Relaxed surfaces of Hf3C2B2 (R-3m)

Miller indices refer to the conventional cell with roughly a = 3.2 Å, c = 26.7 Å. A slab's termination, or an adsorbate's site, needn't be the most stable one. Unless it was free, the lattice is the bulk crystal's, which may come from another functional.

A (10-17) slab (10 B, 10 C and 15 Hf atoms), relaxed in r2SCAN:
35
Lattice="3.2286 0 0 -1.6143 10.9872 0 0 0 24.678" pbc="T T F"
B 0 3.561 7.691
C 1.614 10.964 7.722
Hf 1.615 1.571 7.786
C 1.614 7.631 7.805
Hf 0 9.304 7.881
Hf 0 6.108 8.009
B 1.615 4.139 8.189
B 1.614 5.183 9.774
C 1.614 1.638 10.01
Hf 0 3.237 10.065
C 0 9.349 10.089
Hf 1.614 10.983 10.076
Hf 1.614 7.747 10.183
B 0 5.832 10.438
B 0 6.833 12.006
Hf 1.614 1.66 12.339
C 0 3.303 12.311
Hf 1.614 4.905 12.288
C 0 0.017 12.367
Hf 0 9.402 12.39
B 1.614 7.475 12.672
B 1.614 8.476 14.24
Hf 0 6.561 14.495
Hf 0 0.083 14.613
Hf 0 3.325 14.602
C 1.614 4.958 14.589
C 1.614 1.682 14.668
B 0 9.124 14.904
B 0 10.168 16.489
Hf 1.614 8.199 16.669
Hf 1.614 5.003 16.797
Hf 1.614 1.75 16.892
C 0 6.676 16.873
C 0 3.344 16.956
B 1.614 10.746 16.987

A (10-14) slab (8 B, 8 C and 12 Hf atoms), relaxed in r2SCAN with the first 11 atoms held:
28
Lattice="3.2286 0 0 0 9.5944 0 0 0 25.1155" pbc="T T F"
Hf 1.614 8.508 10.769
C 0 0.523 11.101
Hf 1.614 2.069 11.461
B 0 4.018 11.651
B 1.614 4.49 12.463
Hf 0 6.439 12.653
C 1.614 7.985 13.012
Hf 0 0 13.345
C 1.614 1.61 13.678
Hf 0 3.156 14.037
B 1.614 5.104 14.227
Hf 0 4.325 7.673
C 1.614 5.781 7.768
Hf 0 7.41 8.254
C 1.614 9.033 8.471
Hf 0 0.947 8.897
B 1.614 2.937 9.116
B 0 3.417 9.892
Hf 1.614 5.327 10.125
C 0 6.925 10.398
B 0 5.564 15.036
Hf 1.614 7.598 15.267
C 0 9.117 15.618
Hf 1.614 1.084 15.86
C 0 2.645 16.355
Hf 1.614 4.108 16.495
B 0 6.153 16.838
B 1.614 6.29 17.297

A (1 0 -1 10) slab (12 B, 12 C and 18 Hf atoms), relaxed in r2SCAN with the first 16 atoms held:
42
Lattice="3.2286 0 0 0 12.8459 0 0 0 26.4921" pbc="T T F"
B 0 1.731 11.295
Hf 0 11.957 11.348
C 1.614 10.397 11.639
Hf 0 8.789 11.98
C 1.614 7.181 12.321
Hf 0 5.62 12.612
B 0 3.001 12.665
B 1.614 3.759 13.22
Hf 1.614 1.14 13.273
C 0 12.425 13.563
Hf 1.614 10.817 13.904
C 0 9.21 14.245
Hf 1.614 7.649 14.536
B 1.614 5.029 14.589
B 0 5.788 15.144
Hf 0 3.168 15.197
Hf 0 7.724 7.56
C 1.614 6.307 7.726
Hf 0 4.622 8.213
C 1.614 3.056 8.393
Hf 0 1.556 8.871
B 0 11.875 8.968
B 1.614 12.541 9.344
Hf 1.614 9.985 9.423
C 0 8.368 9.619
Hf 1.614 6.727 10.087
C 0 5.138 10.359
B 1.614 0.984 10.747
Hf 1.614 3.565 10.733
C 1.614 1.612 15.537
Hf 0 0.002 15.833
C 1.614 11.246 16.175
Hf 0 9.66 16.407
B 0 7.056 16.528
Hf 1.614 5.185 17.049
B 1.614 7.746 17.096
C 0 3.688 17.488
Hf 1.614 2.039 17.715
C 0 0.422 18.149
B 1.614 9.149 18.323
Hf 1.614 11.7 18.375
B 0 9.777 18.723
